Relaxed surfaces of Cu (Im-3m)

Miller indices refer to the conventional cell with roughly a = 2.8 Å. A slab's termination, or an adsorbate's site, needn't be the most stable one. Unless it was free, the lattice is the bulk crystal's, which may come from another functional.

A (110) slab (Cu8), relaxed in r2SCAN:
8
Lattice="2.4612 0 0 -0.8204 2.3205 0 0 0 28.2072" pbc="T T F"
Cu 0 0 7.112
Cu 0.82 1.16 9.087
Cu 0 0 11.091
Cu 0.82 1.16 13.1
Cu 0 0 15.107
Cu 0.82 1.16 17.116
Cu 0 0 19.12
Cu 0.82 1.16 21.095

A (211) slab (Cu13), relaxed in r2SCAN with the first 5 atoms held:
13
Lattice="2.4612 0 0 0 4.0192 0 0 0 28.0629" pbc="T T F"
Cu 0.82 0 11.711
Cu 1.641 2.01 12.871
Cu 0 0 14.031
Cu 0.82 2.01 15.192
Cu 1.641 0 16.352
Cu 0.248 0 7.295
Cu 1.429 2.01 8.07
Cu 1.586 0 9.455
Cu 0.16 2.01 10.474
Cu 2.301 2.01 17.589
Cu 0.876 0 18.608
Cu 1.032 2.01 19.993
Cu 2.214 0 20.768

A (321) slab (Cu21), relaxed in r2SCAN with the first 9 atoms held:
21
Lattice="2.4612 0 0 -0.8204 6.1394 0 0 0 29.3312" pbc="T T F"
Cu 0 5.262 11.627
Cu 0.82 3.07 12.387
Cu 1.641 0.877 13.146
Cu 1.641 4.824 13.906
Cu 0 2.631 14.666
Cu 0.82 0.439 15.425
Cu 0.82 4.385 16.185
Cu 1.641 2.193 16.944
Cu 0 0 17.704
Cu -0.595 5.982 7.319
Cu 0.39 3.829 7.875
Cu 1.478 1.73 8.412
Cu 0.789 5.663 9.431
Cu 1.71 3.481 10.113
Cu 0.223 1.327 10.774
Cu -0.223 3.935 18.557
Cu 0.752 1.781 19.218
Cu 0.852 5.739 19.9
Cu 0.983 3.532 20.919
Cu 2.071 1.434 21.456
Cu -0.225 5.42 22.012

A (310) slab (Cu17), relaxed in r2SCAN:
17
Lattice="2.842 0 0 -1.421 4.4936 0 0 0 28.5195" pbc="T T F"
Cu 0 0.078 7.238
Cu 0 2.638 7.821
Cu 1.421 0.972 8.945
Cu 1.421 3.554 9.658
Cu 0 1.836 10.729
Cu 0 4.469 11.49
Cu 1.421 2.717 12.499
Cu 0 0.888 13.34
Cu 0 3.595 14.26
Cu 1.421 1.808 15.18
Cu 1.421 4.473 16.021
Cu 0 2.72 17.029
Cu 1.421 0.86 17.79
Cu 1.421 3.636 18.861
Cu 0 1.724 19.574
Cu 1.421 0.058 20.699
Cu 1.421 2.618 21.282
